Relaxed point defects in SrO (Fm-3m)

Each is one defect in a periodic cell, named by the atoms that it adds and removes. Nearby atoms may have rearranged, and its site needn't be the most stable one. Unless it was free, the lattice is the bulk crystal's, which may come from another functional.

N in place of one O atom (NO26Sr27, charge +1, atomic moments summing to 1.4 μB), relaxed in r2SCAN:
54
Lattice="-7.7399 0 7.7399 0 7.7399 7.7399 -7.7399 7.7399 0" pbc="T T T"
Sr -7.736 7.742 0.006
Sr -5.159 2.58 2.582
O -2.588 2.578 2.579
Sr -0.115 2.607 2.577
O -5.159 5.147 2.578
Sr -7.74 5.17 2.579
Sr -5.137 7.623 2.578
Sr -10.314 7.738 2.579
O -7.716 7.769 2.58
O -5.154 7.758 5.148
O -7.722 10.322 5.145
Sr -7.747 2.582 5.164
O -5.158 2.584 5.172
O -7.733 5.156 5.152
Sr -5.159 5.173 5.164
O -2.588 5.153 5.159
Sr -0.005 5.166 5.163
Sr -12.895 7.735 5.165
O -10.321 7.749 5.152
Sr -7.735 7.741 5.154
Sr -2.572 7.736 5.162
Sr -10.308 10.322 5.165
Sr -5.157 10.324 5.266
Sr -5.157 2.584 7.636
Sr -10.307 2.582 7.732
O -7.722 2.584 7.749
O -5.162 5.149 7.748
Sr -12.9 5.173 7.731
O -10.329 5.153 7.739
Sr -7.746 5.168 7.738
Sr -10.312 7.735 7.738
Sr -5.156 7.734 7.732
O -2.582 7.748 7.747
O -12.895 7.757 7.75
O -7.728 7.753 7.739
Sr -7.746 10.323 7.731
O -5.156 10.323 7.73
Sr -10.321 12.901 7.745
O -7.735 12.897 7.746
O -10.332 10.32 7.752
Sr -10.31 5.168 10.319
O -7.744 5.173 10.32
Sr -5.177 5.277 10.317
O -10.311 7.734 10.32
Sr -7.743 7.74 10.319
O -5.155 7.754 10.319
N -12.899 10.32 10.321
Sr -10.203 10.3 10.318
O -7.729 10.329 10.318
O -10.34 12.877 10.32
O -7.727 7.75 12.899
O -10.333 10.32 12.887
O -12.9 12.889 12.886
Sr -10.32 12.901 12.894

N in place of one O atom (NO63Sr64, charge -1), relaxed in r2SCAN:
128
Lattice="-10.3198 0 10.3198 0 10.3198 10.3198 -10.3198 10.3198 0" pbc="T T T"
Sr -7.739 7.743 0.004
Sr -2.576 0.005 2.581
Sr -5.16 2.579 2.581
O -2.613 2.58 2.579
Sr -7.74 5.161 2.58
O -5.16 5.159 2.579
Sr -2.576 5.156 2.581
Sr -10.315 7.744 2.58
O -7.739 7.709 2.58
Sr -5.163 7.742 2.581
O -10.349 10.29 2.58
Sr -5.159 0 5.159
Sr -7.74 2.58 5.159
O -5.16 2.581 5.161
Sr -2.577 2.582 5.155
Sr -10.319 5.16 5.16
O -7.738 5.16 5.16
Sr -5.158 5.161 5.159
O -2.58 5.164 5.163
Sr -12.9 7.742 5.157
O -10.323 7.739 5.163
Sr -7.74 7.743 5.155
O -5.157 7.74 5.163
O -12.9 10.319 5.163
Sr -10.31 10.328 5.151
O -7.739 10.29 5.19
O -10.35 12.9 5.19
Sr -7.74 0.005 7.744
Sr -10.315 2.582 7.743
O -7.74 2.58 7.707
Sr -5.164 2.582 7.745
O -10.322 5.165 7.739
Sr -7.74 5.156 7.744
O -5.157 5.164 7.738
Sr -15.481 7.741 7.741
O -12.899 7.738 7.739
Sr -10.317 7.742 7.74
O -7.739 7.74 7.74
Sr -5.162 7.741 7.741
O -2.579 7.739 7.739
O -15.477 10.319 7.738
Sr -12.899 10.321 7.741
O -10.322 10.319 7.741
Sr -7.739 10.324 7.737
O -5.157 10.319 7.74
Sr -2.579 10.321 7.741
O -12.899 12.899 7.739
Sr -10.315 12.902 7.736
Sr -5.164 12.901 7.738
Sr -12.9 15.476 7.741
O -10.322 15.485 7.741
Sr -7.74 15.476 7.736
O -7.739 12.9 7.773
Sr -12.895 2.582 10.324
O -10.349 2.58 10.29
Sr -15.479 5.161 10.319
O -12.9 5.164 10.318
Sr -10.31 5.151 10.329
O -7.739 5.189 10.29
O -15.477 7.74 10.318
Sr -12.899 7.742 10.322
O -10.322 7.741 10.318
Sr -7.739 7.736 10.324
O -5.157 7.742 10.318
Sr -2.579 7.742 10.322
Sr -20.63 10.329 10.329
O -18.06 10.289 10.29
Sr -15.488 10.33 10.328
O -12.899 10.319 10.318
Sr -10.32 10.319 10.32
O -7.74 10.319 10.32
Sr -5.16 10.321 10.319
O -2.581 10.319 10.318
O -15.449 12.901 10.291
Sr -12.903 12.902 10.324
O -10.319 12.9 10.32
Sr -7.739 12.899 10.321
O -5.159 12.901 10.321
Sr -15.488 15.472 10.328
O -12.898 15.484 10.318
Sr -10.319 15.48 10.319
O -7.739 15.479 10.32
O -10.322 18.059 10.318
Sr -18.059 12.899 10.352
O -10.349 5.19 12.9
O -12.899 7.74 12.899
Sr -10.315 7.737 12.9
Sr -5.164 7.735 12.901
O -7.739 7.776 12.899
O -15.449 10.288 12.899
Sr -12.903 10.324 12.901
O -10.319 10.32 12.9
Sr -7.739 10.323 12.9
O -5.159 10.319 12.899
Sr -18.059 10.354 12.9
Sr -20.607 12.9 12.9
N -18.059 12.902 12.9
Sr -15.511 12.898 12.901
O -12.866 12.9 12.899
Sr -10.318 12.9 12.9
O -7.739 12.902 12.9
Sr -18.06 15.45 12.9
O -15.45 15.508 12.899
Sr -12.903 15.476 12.901
O -10.32 15.48 12.9
O -12.899 18.06 12.899
Sr -18.06 12.899 15.447
Sr -12.9 7.742 15.477
O -10.322 7.741 15.483
Sr -7.74 7.736 15.475
Sr -15.488 10.33 15.47
O -12.898 10.319 15.483
Sr -10.319 10.319 15.48
O -7.739 10.319 15.48
O -15.451 12.9 15.51
Sr -12.904 12.902 15.475
O -10.32 12.899 15.48
Sr -20.629 15.471 15.471
O -18.058 15.509 15.51
Sr -15.487 15.471 15.47
O -12.898 15.484 15.483
O -15.477 18.061 15.483
Sr -10.317 7.742 18.06
O -10.322 10.319 18.059
O -12.899 12.899 18.059
O -15.477 15.484 18.06
Sr -12.9 15.476 18.061
O -18.059 18.06 18.059

N in place of one O atom (NO63Sr64, atomic moments summing to 0.6 μB), relaxed in r2SCAN:
128
Lattice="-10.3198 0 10.3198 0 10.3198 10.3198 -10.3198 10.3198 0" pbc="T T T"
Sr -10.321 10.319 0.009
O -2.605 2.58 2.582
Sr -0.059 2.58 2.577
O -5.163 5.157 2.582
Sr -2.587 5.164 2.578
O -7.739 7.712 2.582
Sr -5.155 7.733 2.577
O -10.337 10.302 2.583
Sr -7.74 10.259 2.579
Sr -7.74 2.58 5.166
O -5.165 2.579 5.165
Sr -2.589 2.581 5.166
Sr -10.318 5.158 5.166
O -7.739 5.154 5.165
Sr -5.16 5.159 5.166
O -2.582 5.16 5.159
Sr -12.9 7.741 5.164
O -10.319 7.736 5.159
Sr -7.74 7.73 5.167
O -5.16 7.736 5.159
Sr -2.58 7.741 5.164
Sr -15.48 10.321 5.167
O -12.902 10.321 5.159
Sr -10.32 10.318 5.157
O -7.74 10.313 5.157
O -10.326 12.899 5.155
Sr -10.32 2.58 7.746
Sr -12.9 5.161 7.738
O -10.32 5.16 7.744
Sr -7.74 5.161 7.746
O -5.16 5.159 7.744
Sr -2.58 5.16 7.737
Sr -15.479 7.74 7.737
O -12.9 7.74 7.743
Sr -10.321 7.74 7.737
O -7.74 7.74 7.742
Sr -5.159 7.739 7.738
O -2.58 7.739 7.743
Sr -0.001 7.74 7.737
Sr -18.059 10.318 7.746
O -15.479 10.32 7.745
Sr -12.899 10.319 7.737
O -10.319 10.32 7.741
Sr -7.739 10.319 7.73
O -5.159 10.319 7.741
Sr -15.478 12.9 7.746
O -12.899 12.9 7.742
Sr -10.319 12.9 7.73
O -7.739 12.9 7.713
O -10.32 15.48 7.74
O -7.739 2.58 7.77
O -10.329 2.58 10.318
O -12.903 5.159 10.316
Sr -10.321 5.161 10.329
O -7.74 5.167 10.321
O -15.479 7.737 10.316
Sr -12.899 7.739 10.322
O -10.319 7.743 10.316
Sr -7.739 7.749 10.318
O -5.16 7.743 10.316
O -18.06 10.312 10.32
Sr -15.479 10.319 10.33
O -12.896 10.319 10.316
Sr -10.318 10.321 10.319
O -7.74 10.325 10.312
Sr -5.161 10.321 10.319
O -2.583 10.319 10.316
Sr -18.062 12.9 10.328
O -15.474 12.9 10.322
Sr -12.89 12.899 10.318
O -10.314 12.9 10.312
Sr -7.74 12.899 10.317
O -5.166 12.9 10.313
Sr -2.589 12.899 10.318
Sr -15.478 15.481 10.329
O -12.896 15.478 10.316
Sr -10.318 15.479 10.319
O -7.739 15.473 10.313
Sr -5.16 15.479 10.318
Sr -7.739 18.05 10.318
Sr -12.899 18.058 10.322
O -10.319 18.057 10.316
O -10.338 5.177 12.902
Sr -7.74 5.221 12.898
O -12.899 7.74 12.903
Sr -10.323 7.747 12.897
Sr -5.155 7.746 12.897
O -7.739 7.768 12.902
O -15.462 10.302 12.903
Sr -12.893 10.315 12.897
O -10.317 10.322 12.903
Sr -7.74 10.326 12.898
O -5.162 10.322 12.903
Sr -2.586 10.316 12.897
N -18.059 12.9 12.902
Sr -15.418 12.899 12.899
O -12.871 12.9 12.903
Sr -10.313 12.9 12.898
O -7.739 12.9 12.901
Sr -5.165 12.9 12.898
O -15.462 15.497 12.902
Sr -12.893 15.484 12.897
O -10.317 15.477 12.902
Sr -7.74 15.473 12.898
O -12.899 18.06 12.903
Sr -10.323 18.053 12.897
Sr -10.32 5.16 15.476
O -10.319 7.742 15.479
Sr -7.74 7.75 15.487
Sr -15.478 10.318 15.477
O -12.896 10.321 15.479
Sr -10.318 10.32 15.486
O -7.739 10.326 15.484
Sr -18.058 12.899 15.476
O -15.471 12.899 15.479
Sr -12.89 12.9 15.487
O -10.314 12.899 15.484
O -18.059 15.487 15.477
Sr -15.477 15.481 15.476
O -12.896 15.48 15.479
O -15.48 18.062 15.479
Sr -12.899 10.318 18.057
O -10.319 10.319 18.064
Sr -15.477 12.899 18.05
O -12.899 12.9 18.062
Sr -18.059 15.481 18.05
O -15.48 15.48 18.06
O -18.06 18.06 18.062
